Relaxed surfaces of Rh2TeO6 (Pnnm)

Miller indices refer to the conventional cell with roughly a = 4.5 Å, b = 4.7 Å, c = 9.3 Å. A slab's termination, or an adsorbate's site, needn't be the most stable one. Unless it was free, the lattice is the bulk crystal's, which may come from another functional.

A (110) slab (48 O, 16 Rh and 8 Te atoms), relaxed in r2SCAN:
72
Lattice="6.477 0 0 0 9.29 0 0 0 26.6158" pbc="T T F"
O 0.355 3.135 7.205
O 0.355 6.155 7.205
O 0.404 0 7.362
O 4.656 4.645 8.137
O 4.652 1.543 8.245
O 4.652 7.747 8.245
Te 3.338 0 8.41
Te 0.176 4.645 8.353
Rh 0.196 1.553 8.474
Rh 3.403 3.102 8.532
Rh 3.403 6.188 8.532
Rh 0.196 7.737 8.474
O 2.152 4.645 8.71
O 2.115 1.623 8.83
O 2.115 7.667 8.83
O 6.441 3.16 9.69
O 6.441 6.13 9.69
O 6.452 0 9.78
O 3.625 0 10.36
O 3.703 3.123 10.443
O 3.703 6.167 10.443
O 1.453 1.514 11.521
O 1.496 4.645 11.484
O 1.453 7.776 11.521
Te 0.221 0 11.697
Rh 3.46 1.543 11.664
Rh 0.209 3.094 11.672
Te 3.447 4.645 11.73
Rh 0.209 6.196 11.672
Rh 3.46 7.747 11.664
O 5.455 1.515 11.896
O 5.421 4.645 11.914
O 5.455 7.775 11.896
O 3.29 3.114 12.934
O 3.29 6.176 12.934
O 3.299 0 12.951
O 0.47 0 13.665
O 0.48 3.114 13.682
O 0.48 6.176 13.682
O 4.792 1.515 14.72
O 4.825 4.645 14.702
O 4.792 7.775 14.72
Te 3.549 0 14.919
Rh 3.561 3.094 14.944
Te 0.323 4.645 14.886
Rh 3.561 6.196 14.944
Rh 0.31 1.543 14.952
Rh 0.31 7.747 14.952
O 2.316 1.514 15.095
O 2.274 4.645 15.132
O 2.316 7.776 15.095
O 0.066 3.123 16.173
O 0.066 6.167 16.173
O 0.145 0 16.256
O 3.794 0 16.836
O 3.806 3.16 16.926
O 3.806 6.13 16.926
O 1.655 1.623 17.785
O 1.655 7.667 17.785
O 1.617 4.645 17.906
Rh 3.573 1.553 18.142
Rh 0.367 3.102 18.084
Rh 0.367 6.188 18.084
Rh 3.573 7.737 18.142
Te 0.431 0 18.206
Te 3.594 4.645 18.263
O 5.595 1.543 18.371
O 5.595 7.747 18.371
O 5.59 4.645 18.479
O 3.366 0 19.254
O 3.415 3.135 19.411
O 3.415 6.155 19.411

A (103) slab (60 O, 20 Rh and 10 Te atoms), relaxed in r2SCAN:
90
Lattice="4.6544 0 0 0 16.3979 0 0 0 26.0038" pbc="T T F"
O 3.913 1.888 7.205
O 3.841 7.301 7.194
O 3.069 10.087 7.205
O 3.141 15.5 7.194
O 3.241 4.628 7.252
O 3.74 12.827 7.252
Te 2.332 0.797 7.661
Te 4.65 8.996 7.661
Rh 2.476 6.183 7.948
Rh 4.506 14.382 7.948
Rh 4.549 3.51 7.973
Rh 2.433 11.709 7.973
O 1.493 2.514 8.62
O 1.589 7.822 8.629
O 0.834 10.713 8.62
O 0.739 16.021 8.629
O 0.814 5.178 8.704
O 1.513 13.377 8.704
O 3.026 0.82 9.582
O 3.955 9.019 9.582
O 3.893 3.578 9.815
O 3.14 6.246 9.789
O 3.089 11.777 9.815
O 3.842 14.444 9.789
Rh 2.3 2.505 10.398
Rh 2.399 8.006 10.402
Rh 0.027 10.703 10.398
Rh 4.583 16.205 10.402
Te 0.082 5.275 10.487
Te 2.245 13.474 10.487
O 0.826 6.949 11.147
O 1.502 15.148 11.147
O 0.736 1.5 11.158
O 1.556 4.222 11.172
O 1.591 9.699 11.158
O 0.771 12.421 11.172
O 3.124 2.542 12.295
O 3.921 5.317 12.266
O 3.127 8.095 12.311
O 3.857 10.741 12.295
O 3.061 13.516 12.266
O 3.854 16.294 12.311
Te 0 1.551 13.002
Rh 2.36 4.262 13.002
Rh 0.033 7.04 13.002
Te 2.327 9.75 13.002
Rh 4.622 12.461 13.002
Rh 2.295 15.239 13.002
O 1.53 0.561 13.709
O 0.8 3.207 13.693
O 1.593 5.985 13.738
O 0.797 8.76 13.709
O 1.527 11.406 13.693
O 0.734 14.184 13.738
O 3.918 1.603 14.845
O 3.883 7.08 14.832
O 3.063 9.802 14.845
O 3.098 15.279 14.832
O 3.153 4.352 14.856
O 3.829 12.551 14.856
Te 2.409 6.027 15.517
Te 4.573 14.226 15.517
Rh 2.354 0.598 15.606
Rh 0.072 3.296 15.602
Rh 4.627 8.797 15.606
Rh 2.255 11.495 15.602
O 0.813 5.056 16.215
O 1.566 7.724 16.188
O 1.514 13.255 16.215
O 0.761 15.923 16.188
O 1.628 2.283 16.422
O 0.699 10.482 16.422
O 3.141 6.124 17.3
O 3.84 14.323 17.3
O 3.162 0.589 17.384
O 3.916 3.48 17.375
O 3.82 8.788 17.384
O 3.066 11.679 17.375
Rh 2.222 7.792 18.031
Rh 0.105 15.991 18.031
Rh 0.149 5.119 18.056
Rh 2.179 13.318 18.056
Te 2.323 2.306 18.343
Te 0.005 10.505 18.343
O 0.742 1.215 18.799
O 1.514 4.001 18.81
O 0.914 6.674 18.751
O 1.586 9.414 18.799
O 0.813 12.2 18.81
O 1.413 14.873 18.751

A (013) slab (48 O, 16 Rh and 8 Te atoms), relaxed in r2SCAN:
72
Lattice="4.5042 0 0 0 16.7712 0 0 0 23.8828" pbc="T T F"
O 3.737 2.088 7.348
O 3.081 4.937 7.335
O 3.02 10.474 7.348
O 3.676 13.323 7.335
O 3.602 7.688 7.398
O 3.154 16.074 7.398
Te 2.226 3.267 7.84
Te 0.026 11.652 7.84
Rh 4.355 6.139 8.118
Rh 2.401 14.525 8.118
Rh 4.387 0.479 8.152
Rh 2.369 8.865 8.152
O 1.389 1.562 8.829
O 0.863 9.947 8.829
O 0.771 4.535 8.853
O 1.417 7.237 8.924
O 1.481 12.921 8.853
O 0.835 15.622 8.924
O 2.967 3.21 9.741
O 3.789 11.596 9.741
O 3.657 6.067 9.949
O 3.1 14.452 9.949
O 3.711 0.394 9.984
O 3.045 8.779 9.984
Rh 2.208 1.549 10.594
Rh 4.416 4.34 10.598
Rh 0.044 9.934 10.594
Rh 2.341 12.726 10.598
Te 2.159 7.118 10.707
Te 0.093 15.504 10.707
O 0.744 2.673 11.394
O 1.347 5.51 11.416
O 0.783 8.237 11.425
O 1.508 11.059 11.394
O 0.905 13.896 11.416
O 1.469 16.622 11.425
O 3.035 1.482 12.457
O 3.599 4.209 12.466
O 2.996 7.046 12.488
O 3.721 9.868 12.457
O 3.158 12.594 12.466
O 3.76 15.432 12.488
Te 4.412 2.601 13.176
Te 2.345 10.986 13.176
Rh 2.164 5.379 13.284
Rh 4.46 8.17 13.289
Rh 0.088 13.765 13.284
Rh 2.296 16.556 13.289
O 0.793 0.94 13.899
O 1.404 3.652 13.933
O 1.459 9.325 13.899
O 0.848 12.038 13.933
O 0.715 6.509 14.142
O 1.537 14.894 14.142
O 3.67 2.482 14.959
O 3.023 5.184 15.03
O 3.087 10.868 14.959
O 3.733 13.569 15.03
O 3.641 8.157 15.054
O 3.115 16.543 15.054
Rh 0.117 0.854 15.731
Rh 2.135 9.24 15.731
Rh 2.103 3.58 15.765
Rh 0.149 11.966 15.765
Te 4.478 6.452 16.042
Te 2.279 14.838 16.042
O 1.35 2.031 16.485
O 0.828 4.782 16.548
O 1.485 7.631 16.535
O 0.902 10.417 16.485
O 1.424 13.167 16.548
O 0.768 16.016 16.535
